Relaxed structures from a DFT study of interstitial F in amorphous In-Ga-Zn oxide (In:Ga:Zn = 5:1:3)

They can include metastable forms and reference structures, such as a clean host or a free molecule. Learned potentials proposed many of the starting structures, and made any amorphous part.

A periodic cell (FGa8In40O96Zn24, charge -1), relaxed in r2SCAN:
169
Lattice="13.0195 0 0 0 13.0195 0 0 0 13.0195" pbc="T T T"
O 5.507 0.559 0.083
In 12.86 6.317 0.146
O 10.823 10.464 0.096
O 0.549 8.451 0.187
In 1.273 1.111 0.276
In 2.743 8.909 0.297
O 11.098 7.238 0.542
O 12.196 0.522 0.608
O 9.534 2.311 0.576
In 8.951 7.292 0.557
O 6.952 7.968 0.568
In 3.865 12.364 0.632
In 11.609 2.742 0.683
O 3.949 5.163 0.72
In 7.88 3.69 0.788
Ga 6.269 9.638 0.887
O 2.487 10.873 0.852
In 2.059 4.233 0.978
In 5.147 6.902 0.987
O 5.864 3.145 1.178
O 0.565 2.77 1.413
In 11.819 9.094 1.395
Zn 9.082 0.635 1.522
Zn 9.36 10.793 1.52
O 4.709 8.969 1.637
O 7.384 10.922 1.659
O 2.351 0.568 2.027
Zn 5.719 1.252 1.966
O 0.682 5.81 2.018
O 9.66 8.95 2.035
O 11.103 3.97 2.301
Zn 12.114 12.699 2.363
O 8.886 6.276 2.547
O 2.171 8.618 2.504
Zn 1.615 10.656 2.549
O 12.704 10.822 2.564
O 10.132 12.346 2.561
O 4.84 12.523 2.617
O 7.531 0.69 2.685
In 4.711 4.117 2.691
O 5.601 5.98 2.748
O 2.761 3.468 2.769
O 7.894 3.942 2.839
Ga 1.612 2.037 3.289
Zn 0.952 7.443 3.332
Ga 9.667 4.383 3.355
O 12.074 8.291 3.407
In 12.593 4.804 3.511
Zn 7.282 5.839 3.548
In 6.603 11.777 3.47
O 0.065 0.866 3.559
O 5.437 2.281 3.628
In 10.078 7.608 3.619
In 3.916 9.195 3.575
Zn 3.256 12.762 3.789
In 7.529 2.225 4.157
O 2.687 10.934 4.168
O 10.758 5.627 4.349
O 5.668 10.162 4.34
O 0.705 3.365 4.443
Zn 9.633 12.269 4.42
O 9.45 2.915 4.518
In 12.355 10.159 4.574
O 2.77 1.338 4.824
O 0.749 6.23 4.848
O 4.118 4.438 4.926
O 4.441 7.715 4.956
O 7.795 12.455 5.12
Ga 12.744 0.579 5.295
In 2.114 4.691 5.3
O 10.42 10.633 5.269
O 6.944 5.637 5.423
In 4.582 2.426 5.511
O 9.173 7.915 5.451
O 0.866 9.138 5.501
O 10.849 0.52 5.574
Zn 4.96 6.01 5.768
O 0.088 11.84 5.757
O 6.657 2.557 6.016
Zn 10.22 2.317 6.114
In 5.335 9.129 6.158
Zn 10.663 5.719 6.271
Zn 0.53 7.501 6.416
In 1.911 10.705 6.413
Zn 7.92 6.937 6.544
O 0.352 1.557 6.727
O 11.338 3.913 6.682
F 2.954 6.212 6.739
O 3.229 12.296 6.793
In 10.209 8.853 6.93
Ga 7.341 12.135 6.889
In 10.928 11.967 7
In 7.308 4.21 7.058
O 11.617 7.191 7.14
In 2.315 1.024 7.238
O 1.381 4.212 7.204
O 6.276 10.676 7.249
Ga 12.9 3.248 7.335
O 3.583 9.607 7.282
O 3.829 2.411 7.428
O 9.016 5.424 7.386
O 6.483 7.882 7.387
O 11.632 10.076 7.609
O 9.149 2.526 7.674
O 5.367 5.205 7.718
O 6.336 0.327 7.83
O 8.944 11.856 7.824
Zn 4.496 11.37 7.917
O 1.152 7.634 8.298
Zn 7.689 1.596 8.423
In 1.968 5.601 8.641
O 8.938 8.528 8.561
Zn 7.089 9.406 8.635
O 11.969 12.694 8.604
In 10.239 4.044 8.687
O 1.475 10.645 8.705
O 12.174 3.059 9.048
O 6.851 3.32 8.964
In 4.727 3.546 8.989
In 5.492 6.885 9.029
In 12.213 7.201 9.217
In 2.826 8.813 9.163
O 1.703 0.709 9.296
In 12.419 10.781 9.35
O 5.093 8.889 9.567
Zn 5.683 0.25 9.698
O 3.449 6.717 9.658
Ga 8.675 11.784 9.716
In 12.558 1.176 9.835
O 0.209 5.529 9.774
O 4.381 11.778 9.828
O 2.818 4.016 9.896
O 10.403 6.086 9.871
O 7.34 6.355 9.886
Ga 8.93 7.278 9.919
O 7.874 0.435 10.097
O 7.313 10.646 10.102
O 4.692 1.796 10.329
O 12.064 8.902 10.441
O 10.269 11.205 10.446
In 2.253 11.78 10.384
O 9.373 3.59 10.535
In 2.59 2.017 10.715
In 7.373 4.455 10.727
Zn 5.461 10.329 10.776
Zn 0.193 4.092 11.004
O 5.255 4.552 11.065
O 2.375 9.671 11.124
O 10.936 1.061 11.162
O 0.081 11.55 11.234
O 0.561 2.194 11.434
Zn 10.315 9.489 11.382
In 8.977 1.608 11.495
Zn 10.205 5.048 11.63
In 3.463 5.608 11.562
O 9.12 8.077 11.565
Zn 0.465 9.598 11.659
O 2.608 0.065 12.002
O 7.259 2.736 11.985
In 11.196 12.285 12.151
In 5.128 2.608 12.304
O 1.45 5.308 12.257
O 11.827 4.463 12.43
O 3.933 7.508 12.41
O 8.501 5.334 12.644
O 5.584 10.839 12.641
O 3.029 2.69 12.698
O 8.815 12.756 12.783
Zn 6.972 12.266 12.868

A periodic cell (FGa8In40O96Zn24, charge -1), relaxed in HSE06:
169
Lattice="13.0195 0 0 0 13.0195 0 0 0 13.0195" pbc="T T T"
O 5.474 0.551 0.1
O 10.825 10.468 0.1
In 12.866 6.317 0.168
O 0.552 8.453 0.194
In 1.242 1.12 0.259
In 2.748 8.906 0.299
O 11.109 7.246 0.538
O 12.187 0.526 0.601
O 9.54 2.318 0.573
In 8.965 7.281 0.559
O 6.97 7.948 0.597
In 11.598 2.762 0.699
O 3.943 5.172 0.72
In 3.812 12.426 0.678
In 7.88 3.685 0.764
Ga 6.289 9.625 0.897
O 2.537 10.857 0.858
In 2.063 4.216 0.957
In 5.15 6.907 0.993
O 5.872 3.146 1.153
O 0.554 2.779 1.368
In 11.817 9.098 1.391
Zn 9.071 0.64 1.533
Zn 9.364 10.793 1.542
O 4.73 8.955 1.646
O 7.385 10.907 1.701
O 2.328 0.542 1.993
Zn 5.73 1.263 1.977
O 0.681 5.801 2.023
O 9.675 8.944 2.039
O 11.119 3.955 2.334
Zn 12.122 12.713 2.365
O 2.185 8.611 2.498
Zn 1.62 10.644 2.534
O 8.912 6.285 2.569
O 12.711 10.829 2.567
O 10.136 12.356 2.569
O 4.845 12.548 2.644
O 7.532 0.714 2.72
O 2.791 3.402 2.694
In 4.702 4.122 2.651
O 5.595 5.968 2.737
O 7.915 3.96 2.8
Ga 1.645 2.029 3.301
Ga 9.676 4.416 3.35
Zn 0.95 7.442 3.319
O 12.082 8.311 3.396
In 12.607 4.806 3.519
Zn 7.279 5.84 3.529
In 6.592 11.772 3.483
O 0.084 0.881 3.571
O 5.44 2.335 3.616
In 10.098 7.621 3.625
In 3.919 9.194 3.567
Zn 3.265 12.735 3.823
In 7.514 2.288 4.137
O 2.681 10.914 4.165
O 10.788 5.643 4.347
O 0.756 3.395 4.419
O 5.641 10.169 4.351
Zn 9.636 12.26 4.428
O 9.412 2.981 4.54
In 12.363 10.177 4.567
O 2.796 1.337 4.803
O 4.073 4.454 4.905
O 0.756 6.248 4.853
O 4.425 7.729 4.954
O 7.795 12.392 5.119
Ga 12.755 0.583 5.304
In 2.099 4.725 5.343
O 10.449 10.64 5.274
O 6.943 5.64 5.412
In 4.566 2.461 5.487
O 9.214 7.91 5.464
O 0.835 9.162 5.538
O 10.863 0.528 5.585
Zn 4.963 6.009 5.735
O 0.094 11.849 5.759
O 6.633 2.583 5.993
Zn 10.21 2.326 6.1
In 5.308 9.131 6.159
Zn 10.664 5.717 6.273
Zn 0.531 7.512 6.435
In 1.895 10.707 6.435
Zn 7.921 6.94 6.529
O 0.387 1.581 6.713
O 11.339 3.911 6.685
F 2.964 6.217 6.771
O 3.203 12.296 6.796
Ga 7.339 12.117 6.888
In 10.225 8.837 6.955
In 10.927 11.972 7.004
In 7.294 4.211 7.051
O 1.348 4.252 7.222
O 11.622 7.186 7.167
O 6.259 10.671 7.239
In 2.325 1.025 7.263
Ga 12.894 3.251 7.347
O 3.565 9.608 7.29
O 3.82 2.424 7.405
O 9.003 5.406 7.377
O 6.464 7.877 7.364
O 11.599 10.092 7.636
O 9.14 2.523 7.664
O 5.37 5.198 7.721
O 6.349 0.319 7.824
O 8.947 11.865 7.818
Zn 4.48 11.36 7.914
O 1.16 7.626 8.325
Zn 7.693 1.593 8.434
O 8.924 8.49 8.546
Zn 7.087 9.397 8.61
O 11.977 12.694 8.602
In 10.217 4.027 8.675
In 1.968 5.603 8.672
O 1.472 10.648 8.719
O 12.146 3.044 9.039
O 6.838 3.319 8.952
In 4.721 3.542 8.98
In 5.494 6.878 9.013
In 12.215 7.183 9.23
In 2.831 8.805 9.171
O 1.705 0.711 9.302
In 12.424 10.787 9.351
O 5.086 8.87 9.558
Zn 5.665 0.246 9.675
O 3.462 6.705 9.673
Ga 8.68 11.787 9.708
In 12.545 1.179 9.832
O 0.21 5.526 9.79
O 4.372 11.769 9.826
O 2.825 4.007 9.887
O 10.396 6.076 9.859
O 7.328 6.344 9.895
Ga 8.922 7.261 9.923
O 7.892 0.435 10.096
O 7.319 10.646 10.062
O 4.685 1.794 10.319
O 12.066 8.894 10.423
In 2.253 11.772 10.395
O 9.36 3.583 10.523
O 10.262 11.206 10.455
In 2.588 2.015 10.711
In 7.363 4.438 10.711
Zn 5.482 10.319 10.762
Zn 0.198 4.101 11.035
O 5.253 4.534 11.071
O 2.375 9.662 11.117
O 10.928 1.033 11.152
O 0.075 11.53 11.234
O 0.561 2.194 11.411
Zn 10.32 9.485 11.381
In 8.98 1.594 11.503
Zn 10.201 5.036 11.614
In 3.479 5.606 11.572
O 9.13 8.062 11.563
Zn 0.469 9.572 11.643
O 2.576 0.063 12.006
O 7.263 2.728 11.972
In 11.207 12.275 12.147
In 5.132 2.596 12.293
O 1.458 5.321 12.269
O 11.821 4.476 12.445
O 3.928 7.502 12.431
O 8.51 5.329 12.648
O 5.647 10.798 12.627
O 3.038 2.692 12.671
O 8.787 12.774 12.8
Zn 6.951 12.26 12.882
